Relaxed crystal structures

K2PdBr6 (Fm-3m), relaxed in PBE:
{"group": "Fm-3m", "cell": {"a": 10.521}, "sites": [["K", "8c", 0.25, 0.25, 0.25], ["Pd", "4a", 0, 0, 0], ["Br", "24e", 0.2378, 0, 0]]}

K2PtI6 (Fm-3m), relaxed in PBE:
{"group": "Fm-3m", "cell": {"a": 11.41}, "sites": [["K", "8c", 0.25, 0.25, 0.25], ["Pt", "4a", 0, 0, 0], ["I", "24e", 0.2371, 0, 0]]}

KAgCl4 (I4/mcm), relaxed in PBE:
{"group": "I4/mcm", "cell": {"a": 7.479, "c": 13.335}, "sites": [["K", "4a", 0, 0, 0.25], ["Ag", "4d", 0, 0.5, 0], ["Cl", "16l", 0.1577, 0.6577, 0.122]]}
